Relaxed surfaces of Ga2AlO6Rh (P21/m)

Miller indices refer to the conventional cell with roughly a = 12.2 Å, b = 3.0 Å, c = 5.8 Å, beta = 104.0°. A slab's termination, or an adsorbate's site, needn't be the most stable one. Unless it was free, the lattice is the bulk crystal's, which may come from another functional.

A (100) slab (2 Al, 4 Ga, 12 O and 2 Rh atoms), relaxed in r2SCAN:
20
Lattice="3.0351 0 0 0 5.7925 0 0 0 24.4755" pbc="T T F"
O 2.276 2.394 7.213
O 2.276 4.798 7.22
Al 0.759 3.594 7.47
Ga 2.276 0.702 8.021
O 0.759 0.698 9.072
O 0.759 3.586 9.283
Ga 2.276 3.695 10.295
Rh 0.759 0.742 11.128
O 2.276 2.128 11.305
O 2.276 5.237 11.253
O 0.759 0.893 13.171
O 0.759 3.577 13.222
Rh 2.276 2.28 13.348
Ga 0.759 5.119 14.181
O 2.276 5.228 15.193
O 2.276 2.324 15.403
Ga 0.759 2.319 16.455
Al 2.276 5.22 17.005
O 0.759 0.627 17.262
O 0.759 4.016 17.256

A (20-1) slab (6 Al, 12 Ga, 36 O and 6 Rh atoms), relaxed in r2SCAN:
60
Lattice="3.0351 0 0 0 14.7839 0 0 0 27.2662" pbc="T T F"
O 2.276 6.368 7.173
O 0.759 13.957 7.412
Ga 0.759 5.535 7.726
O 0.759 8.84 7.87
Ga 2.276 13.108 7.921
O 2.276 1.446 8.028
O 2.276 11.304 7.997
O 0.759 3.788 8.142
Al 0.759 0.624 8.659
Rh 2.276 7.829 8.662
Al 2.276 2.981 8.955
Rh 0.759 10.447 9.01
O 0.759 6.584 9.445
O 2.276 14.303 9.586
O 0.759 2.016 9.996
O 2.276 9.418 10.025
O 2.276 4.334 10.27
O 0.759 12.076 10.275
Ga 0.759 5.244 10.718
Ga 2.276 12.924 10.831
Ga 0.759 1.855 11.825
Ga 2.276 9.452 11.884
O 2.276 2.649 12.489
O 2.276 7.705 12.487
O 0.759 10.328 12.462
O 0.759 0.172 12.604
O 0.759 5.261 12.582
O 2.276 12.69 12.68
Rh 2.276 4.312 13.642
Rh 0.759 7.018 13.624
Al 2.276 14.352 13.615
Al 0.759 11.763 13.651
O 0.759 13.425 14.587
O 2.276 6.069 14.685
O 2.276 11.158 14.662
O 2.276 1.003 14.804
O 0.759 3.625 14.779
O 0.759 8.681 14.777
Ga 0.759 1.879 15.382
Ga 2.276 9.476 15.441
Ga 0.759 13.19 16.436
Ga 2.276 6.086 16.548
O 0.759 6.997 16.996
O 2.276 14.038 16.991
O 0.759 1.913 17.241
O 2.276 9.314 17.27
O 0.759 11.811 17.68
O 2.276 4.747 17.821
Rh 2.276 0.883 18.256
Al 0.759 8.35 18.311
Rh 0.759 3.502 18.604
Al 2.276 10.707 18.607
O 2.276 7.542 19.124
O 0.759 9.884 19.239
O 0.759 0.027 19.269
Ga 0.759 13.006 19.346
O 2.276 2.49 19.396
Ga 2.276 5.795 19.54
O 2.276 12.158 19.854
O 0.759 4.963 20.093
